Relaxed surfaces of Fe4Pd5B (Cm)

Miller indices refer to the conventional cell with roughly a = 4.8 Å, b = 8.3 Å, c = 6.7 Å, beta = 90.3°. A slab's termination, or an adsorbate's site, needn't be the most stable one. Unless it was free, the lattice is the bulk crystal's, which may come from another functional.

A (001) slab (2 B, 8 Fe and 10 Pd atoms, net moment 25.8 μB), relaxed in r2SCAN with the first 13 atoms held:
20
Lattice="4.7413 0 0 -2.2825 4.1557 0 0 0 25.6267" pbc="T T F"
Pd 3.845 1.381 5.91
Pd -0.641 4.035 5.91
Fe 1.696 2.866 6.246
B 0.763 1.29 7.013
Fe 2.429 1.472 8.297
Fe 0.121 2.838 8.297
Pd 2.455 4.149 8.366
Fe 0.81 1.369 10.441
Pd 3.223 2.742 10.487
Pd 0.852 4.145 10.487
Fe 1.681 2.842 12.639
Pd 3.935 1.426 12.748
Pd -0.644 4.136 12.748
B 0.878 1.484 13.916
Pd 2.419 4.089 15.014
Fe 2.462 1.422 15.165
Fe 0.061 2.843 15.165
Fe 0.829 1.401 17.01
Pd 3.136 0.012 17.248
Pd -1.499 2.755 17.248

A (001) slab with O added as an adsorbate (6 B, 24 Fe, 1 O and 30 Pd atoms, net moment 78.3 μB), relaxed in r2SCAN with the first 39 atoms held:
61
Lattice="-7.0237 4.1557 0 -0.1764 -8.3114 0 0 0 25.6267" pbc="T T F"
Pd -1.073 -6.931 5.91
Pd -5.558 -4.277 5.91
Pd -0.817 -4.277 5.91
Pd -3.355 -2.775 5.91
Pd -3.1 -0.121 5.91
Pd -5.637 1.381 5.91
Fe -3.222 -5.445 6.246
Fe -5.504 -1.29 6.246
Fe -0.763 -1.29 6.246
B -6.437 -2.866 7.013
B -1.695 -2.866 7.013
B -3.978 1.29 7.013
Fe -2.489 -6.84 8.297
Fe -4.797 -5.474 8.297
Fe -4.771 -2.684 8.297
Fe -7.079 -1.318 8.297
Fe -2.338 -1.318 8.297
Fe -7.054 1.472 8.297
Pd -2.463 -4.163 8.366
Pd -4.745 -0.007 8.366
Pd -0.004 -0.007 8.366
Fe -6.39 -2.786 10.441
Fe -1.649 -2.786 10.441
Fe -3.931 1.369 10.441
Pd -1.694 -5.57 10.487
Pd -4.066 -4.166 10.487
Pd -3.977 -1.414 10.487
Pd -6.349 -0.011 10.487
Pd -1.607 -0.011 10.487
Pd -6.259 2.742 10.487
Fe -3.236 -5.47 12.639
Fe -5.519 -1.314 12.639
Fe -0.777 -1.314 12.639
Pd -0.982 -6.885 12.748
Pd -5.562 -4.175 12.748
Pd -0.821 -4.175 12.748
Pd -3.265 -2.73 12.748
Pd -3.103 -0.02 12.748
Pd -5.547 1.426 12.748
B -6.32 -2.672 13.932
B -1.581 -2.675 13.906
B -3.868 1.485 13.915
Pd -2.529 -4.217 15.013
Pd -4.774 -0.083 14.996
Pd -0.01 -0.065 15.037
Fe -2.445 -6.887 15.149
Fe -0.133 -5.442 15.101
Fe -4.859 -5.483 15.175
Fe -4.741 -2.743 15.182
Fe -2.375 -1.306 15.166
Fe -7.017 1.42 15.164
Fe -1.595 -2.758 17
Fe -3.878 1.34 16.997
Pd -1.659 -5.562 17.203
Fe -6.416 -2.744 17.15
Pd -3.932 -1.402 17.236
Pd -6.336 -0.014 17.2
Pd -1.609 0.005 17.244
Pd -4.008 -4.174 17.291
Pd -6.221 2.674 17.333
O -5.76 -3.874 18.381

A (001) slab (6 B, 24 Fe and 30 Pd atoms, net moment 78.2 μB), relaxed in r2SCAN with the first 39 atoms held:
60
Lattice="-7.0237 4.1557 0 -0.1764 -8.3114 0 0 0 25.6267" pbc="T T F"
Pd -1.073 -6.931 5.91
Pd -5.558 -4.277 5.91
Pd -0.817 -4.277 5.91
Pd -3.355 -2.775 5.91
Pd -3.1 -0.121 5.91
Pd -5.637 1.381 5.91
Fe -3.222 -5.445 6.246
Fe -5.504 -1.29 6.246
Fe -0.763 -1.29 6.246
B -6.437 -2.866 7.013
B -1.695 -2.866 7.013
B -3.978 1.29 7.013
Fe -2.489 -6.84 8.297
Fe -4.797 -5.474 8.297
Fe -4.771 -2.684 8.297
Fe -7.079 -1.318 8.297
Fe -2.338 -1.318 8.297
Fe -7.054 1.472 8.297
Pd -2.463 -4.163 8.366
Pd -4.745 -0.007 8.366
Pd -0.004 -0.007 8.366
Fe -6.39 -2.786 10.441
Fe -1.649 -2.786 10.441
Fe -3.931 1.369 10.441
Pd -1.694 -5.57 10.487
Pd -4.066 -4.166 10.487
Pd -3.977 -1.414 10.487
Pd -6.349 -0.011 10.487
Pd -1.607 -0.011 10.487
Pd -6.259 2.742 10.487
Fe -3.236 -5.47 12.639
Fe -5.519 -1.314 12.639
Fe -0.777 -1.314 12.639
Pd -0.982 -6.885 12.748
Pd -5.562 -4.175 12.748
Pd -0.821 -4.175 12.748
Pd -3.265 -2.73 12.748
Pd -3.103 -0.02 12.748
Pd -5.547 1.426 12.748
B -6.321 -2.67 13.912
B -1.58 -2.67 13.914
B -3.863 1.485 13.913
Pd -2.498 -4.214 15.016
Pd -4.779 -0.061 15.016
Pd -0.036 -0.061 15.015
Fe -2.453 -6.88 15.169
Fe -4.851 -5.461 15.168
Fe -0.116 -5.464 15.17
Fe -4.736 -2.724 15.168
Fe -2.393 -1.306 15.169
Fe -7.019 1.43 15.168
Fe -6.369 -2.746 17.01
Fe -1.625 -2.747 17.014
Fe -3.909 1.408 17.013
Pd -4.063 -4.132 17.249
Pd -1.6 0.023 17.249
Pd -6.236 2.764 17.247
Pd -1.675 -5.544 17.252
Pd -3.953 -1.39 17.25
Pd -6.343 0.022 17.25
